Relaxed structures from a DFT study of the reaction O-MoCl4* + AlHMe2 → O-MoHCl3* + AlMe2Cl (ligand swap with a co-reactant; following O-H* + MoCl5 → O-MoCl4* + HCl; the grafted Mo is bonded to one O of the surface) on α-cristobalite SiO2(101) with 4.9 single silanols per nm²

They can include metastable forms and reference structures, such as a clean host or a free molecule. Learned potentials proposed many of the starting structures, and made any amorphous part.

A slab (Cl3H16MoO64Si32, net moment 1 μB), relaxed in r2SCAN+rVV10 with the first 40 atoms held:
116
Lattice="12.8567 0 0 -2.0524 12.6918 0 0 0 30" pbc="T T F"
H 7.08 2.814 6
H 3.353 5.987 6
H -0.375 9.16 6
H 8.755 12.333 6
H 1.73 0.184 6.474
H 10.859 3.357 6.474
H 7.132 6.53 6.474
H 3.405 9.703 6.474
O 5.86 1.102 7.332
O 2.133 4.275 7.332
O 11.262 7.448 7.332
O 7.535 10.621 7.332
Si 6.589 2.542 7.355
Si 2.862 5.715 7.355
Si -0.866 8.888 7.355
Si 8.264 12.061 7.355
Si 2.254 0.294 7.843
O 9.266 0.518 7.774
Si 11.383 3.467 7.843
O 5.539 3.691 7.774
Si 7.656 6.64 7.843
O 1.812 6.864 7.774
Si 3.929 9.813 7.843
O 10.942 10.037 7.774
O 0 2.816 7.898
O 9.129 5.989 7.898
O 5.402 9.162 7.898
O 1.675 12.335 7.898
Si 5.232 0.017 8.345
O 2.383 1.84 8.29
Si 1.505 3.19 8.345
O 11.512 5.013 8.29
Si 10.634 6.363 8.345
O 7.785 8.186 8.29
Si 6.907 9.536 8.345
O 4.058 11.358 8.29
O 7.806 2.577 8.414
O 4.078 5.75 8.414
O 0.351 8.923 8.414
O 9.48 12.096 8.414
Si 1.649 8.064 8.85
Si 10.775 11.239 8.843
Si 9.108 1.718 8.854
O 10.408 2.676 8.863
Si 5.377 4.893 8.855
O 6.68 5.847 8.864
O 2.95 9.023 8.867
O -0.77 12.185 8.867
O 5.258 0.638 9.84
O 1.539 3.834 9.821
O 10.644 7.006 9.825
O 6.953 10.163 9.825
O 8.94 1.132 10.349
O 1.443 7.496 10.349
O 10.531 10.665 10.33
O 5.18 4.327 10.355
O 0.142 2.121 11.226
Si 4.649 0.397 11.311
Si 0.893 3.555 11.268
O 9.255 5.333 11.284
Si 10.018 6.759 11.293
O 5.501 8.51 11.267
Si 6.314 9.911 11.279
O 1.811 11.66 11.283
O -0.142 4.738 11.629
O 5.299 11.127 11.595
O 3.622 1.577 11.692
O 9.001 7.954 11.663
Si 11.068 10.842 11.84
Si 9.45 1.344 11.875
Si 5.704 4.516 11.88
Si 1.964 7.632 11.874
O -0.315 10.167 11.935
O 3.446 7.036 12.038
O 10.924 0.72 12.101
O 7.171 3.877 12.055
O 9.565 2.906 12.245
O -1.597 12.394 12.243
O 5.82 6.074 12.288
O 2.07 9.204 12.303
Si 1.201 10.547 12.257
O 5.812 0.376 12.432
Si 12.472 1.083 12.36
O 2.064 3.576 12.38
Si 8.704 4.268 12.381
O 11.219 6.779 12.376
Si 4.976 7.444 12.376
O 7.471 9.924 12.4
O 8.405 0.567 12.835
Si 3.389 2.751 12.793
O 4.673 3.726 12.847
Si -0.358 5.878 12.764
O 0.944 6.841 12.839
Si 8.798 9.088 12.812
O 10.074 10.083 12.845
Si 5.111 12.228 12.761
O -0.168 1.755 13.827
O 1.251 11.235 13.781
O 8.799 4.883 13.873
O 5.204 8.039 13.866
H 4.976 8.955 14.065
O 4.941 11.366 14.126
H 0.731 1.731 14.182
O 3.01 2.129 14.244
H 9.671 5.089 14.229
O -0.715 5.191 14.19
O 8.659 8.465 14.291
H -0.376 4.308 14.365
H 7.85 7.987 14.498
H 3.681 1.7 14.791
H 4.661 11.801 14.939
Mo 1.43 11.015 15.551
Cl -0.228 9.534 15.986
Cl 4.851 0.137 16.132
Cl 2.993 9.62 16.409
H 0.42 11.962 16.48

A slab (Cl3H16MoO64Si32, net moment 1 μB), relaxed in r2SCAN+rVV10 with the first 40 atoms held:
116
Lattice="12.8567 0 0 -2.0524 12.6918 0 0 0 30" pbc="T T F"
H 7.08 2.814 6
H 3.353 5.987 6
H -0.375 9.16 6
H 8.755 12.333 6
H 1.73 0.184 6.474
H 10.859 3.357 6.474
H 7.132 6.53 6.474
H 3.405 9.703 6.474
O 5.86 1.102 7.332
O 2.133 4.275 7.332
O 11.262 7.448 7.332
O 7.535 10.621 7.332
Si 6.589 2.542 7.355
Si 2.862 5.715 7.355
Si -0.866 8.888 7.355
Si 8.264 12.061 7.355
Si 2.254 0.294 7.843
O 9.266 0.518 7.774
Si 11.383 3.467 7.843
O 5.539 3.691 7.774
Si 7.656 6.64 7.843
O 1.812 6.864 7.774
Si 3.929 9.813 7.843
O 10.942 10.037 7.774
O 0 2.816 7.898
O 9.129 5.989 7.898
O 5.402 9.162 7.898
O 1.675 12.335 7.898
Si 5.232 0.017 8.345
O 2.383 1.84 8.29
Si 1.505 3.19 8.345
O 11.512 5.013 8.29
Si 10.634 6.363 8.345
O 7.785 8.186 8.29
Si 6.907 9.536 8.345
O 4.058 11.358 8.29
O 7.806 2.577 8.414
O 4.078 5.75 8.414
O 0.351 8.923 8.414
O 9.48 12.096 8.414
Si 1.649 8.063 8.849
Si 10.774 11.24 8.843
Si 9.107 1.718 8.853
O 10.408 2.675 8.863
Si 5.378 4.893 8.854
O 6.68 5.849 8.863
O 2.948 9.024 8.867
O -0.769 12.184 8.867
O 1.542 3.833 9.821
O 10.652 7.014 9.821
O 6.953 10.171 9.823
O 5.243 0.616 9.85
O 8.935 1.134 10.348
O 1.448 7.482 10.343
O 10.527 10.669 10.33
O 5.194 4.329 10.355
Si 4.662 0.422 11.34
O 0.176 2.121 11.255
Si 0.915 3.561 11.279
O 9.28 5.335 11.277
Si 10.034 6.764 11.29
O 5.493 8.537 11.269
Si 6.32 9.929 11.281
O 1.813 11.695 11.402
O -0.129 4.738 11.634
O 5.316 11.153 11.605
O 3.654 1.623 11.699
O 9.01 7.953 11.662
Si 11.079 10.835 11.835
Si 9.475 1.346 11.863
Si 5.735 4.538 11.871
Si 1.981 7.623 11.863
O -0.307 10.152 11.907
O 7.198 3.889 12.048
O 3.462 7.024 12.025
O 10.947 0.712 12.056
O 9.597 2.909 12.231
O 5.86 6.101 12.258
O 2.092 9.198 12.275
Si 1.196 10.522 12.295
O -1.577 12.383 12.255
O 5.85 0.424 12.434
Si 12.488 1.07 12.367
O 2.094 3.61 12.381
Si 8.733 4.269 12.374
O 11.236 6.787 12.371
Si 4.987 7.452 12.366
O 7.484 9.929 12.395
O 8.443 0.58 12.845
Si 3.423 2.797 12.803
Si -0.344 5.883 12.763
O 0.961 6.843 12.839
Si 8.806 9.088 12.809
O 10.089 10.077 12.846
Si 5.137 12.259 12.768
O 4.704 3.775 12.856
O -0.195 1.729 13.842
O 8.835 4.88 13.868
O 5.205 8.033 13.864
O 1.171 11.051 13.88
H 4.96 8.943 14.071
O 4.955 11.403 14.134
H 9.711 5.061 14.228
O -0.708 5.207 14.193
H 0.625 1.545 14.318
O 3.075 2.178 14.257
O 8.665 8.467 14.288
H -0.321 4.351 14.401
H 7.866 7.971 14.49
H 3.768 1.887 14.861
H 4.725 11.844 14.959
Mo 1.431 11.324 15.625
Cl 4.96 0.314 16.234
Cl 2.971 9.779 16.288
Cl -0.311 12.62 16.341
H 0.556 10.301 16.6

A slab (Cl3H16MoO64Si32, net moment 1 μB), relaxed in r2SCAN+rVV10 with the first 40 atoms held:
116
Lattice="12.8567 0 0 -2.0524 12.6918 0 0 0 30" pbc="T T F"
H 7.08 2.814 6
H 3.353 5.987 6
H -0.375 9.16 6
H 8.755 12.333 6
H 1.73 0.184 6.474
H 10.859 3.357 6.474
H 7.132 6.53 6.474
H 3.405 9.703 6.474
O 5.86 1.102 7.332
O 2.133 4.275 7.332
O 11.262 7.448 7.332
O 7.535 10.621 7.332
Si 6.589 2.542 7.355
Si 2.862 5.715 7.355
Si -0.866 8.888 7.355
Si 8.264 12.061 7.355
Si 2.254 0.294 7.843
O 9.266 0.518 7.774
Si 11.383 3.467 7.843
O 5.539 3.691 7.774
Si 7.656 6.64 7.843
O 1.812 6.864 7.774
Si 3.929 9.813 7.843
O 10.942 10.037 7.774
O 0 2.816 7.898
O 9.129 5.989 7.898
O 5.402 9.162 7.898
O 1.675 12.335 7.898
Si 5.232 0.017 8.345
O 2.383 1.84 8.29
Si 1.505 3.19 8.345
O 11.512 5.013 8.29
Si 10.634 6.363 8.345
O 7.785 8.186 8.29
Si 6.907 9.536 8.345
O 4.058 11.358 8.29
O 7.806 2.577 8.414
O 4.078 5.75 8.414
O 0.351 8.923 8.414
O 9.48 12.096 8.414
Si 1.648 8.063 8.848
Si 10.776 11.24 8.845
Si 9.106 1.718 8.853
O 10.408 2.673 8.863
Si 5.378 4.893 8.855
O 6.68 5.848 8.863
O 2.949 9.022 8.867
O -0.769 12.186 8.867
O 5.257 0.638 9.84
O 1.54 3.827 9.823
O 10.651 7.006 9.824
O 6.95 10.165 9.828
O 8.921 1.133 10.346
O 1.432 7.478 10.338
O 10.548 10.677 10.339
O 5.188 4.33 10.356
O 0.154 2.109 11.238
Si 4.653 0.398 11.312
Si 0.904 3.544 11.275
O 9.283 5.311 11.275
Si 10.033 6.744 11.292
O 5.51 8.494 11.254
Si 6.321 9.897 11.284
O 1.823 11.657 11.291
O -0.136 4.723 11.634
O 5.301 11.1 11.632
O 3.625 1.575 11.695
O 9.006 7.929 11.666
Si 9.45 1.327 11.867
Si 5.717 4.516 11.878
Si 1.969 7.612 11.856
Si 11.077 10.843 11.854
O 7.187 3.881 12.05
O 3.45 7.011 12.002
O -0.303 10.175 11.963
O 10.925 0.696 12.051
O 9.572 2.886 12.254
O 5.829 6.072 12.297
O 2.083 9.186 12.268
Si 1.223 10.534 12.261
O -1.597 12.39 12.289
O 5.824 0.383 12.424
Si 12.46 1.076 12.364
O 2.08 3.576 12.38
Si 8.722 4.256 12.377
O 11.232 6.77 12.376
Si 4.971 7.435 12.361
O 7.478 9.896 12.405
O 8.418 0.545 12.837
Si 3.403 2.751 12.799
O 4.692 3.722 12.844
Si -0.347 5.865 12.766
O 0.957 6.828 12.836
Si 8.81 9.065 12.814
O 10.079 10.069 12.842
Si 5.109 12.224 12.776
O -0.237 1.772 13.826
O 1.347 11.176 13.797
O 8.825 4.886 13.864
O 5.155 8.047 13.851
H 4.996 8.985 14.013
H 9.703 5.059 14.224
O -0.701 5.179 14.193
O 4.909 11.4 14.162
H 0.558 1.567 14.332
O 3.05 2.137 14.253
O 8.693 8.444 14.295
H -0.365 4.292 14.358
H 7.949 7.866 14.485
H 3.732 1.786 14.837
H 4.546 11.854 14.931
Mo 1.026 11.281 15.554
Cl -0.283 9.464 15.891
Cl 4.71 0.128 16.232
Cl -0.587 12.657 16.36
H 2.021 10.363 16.529
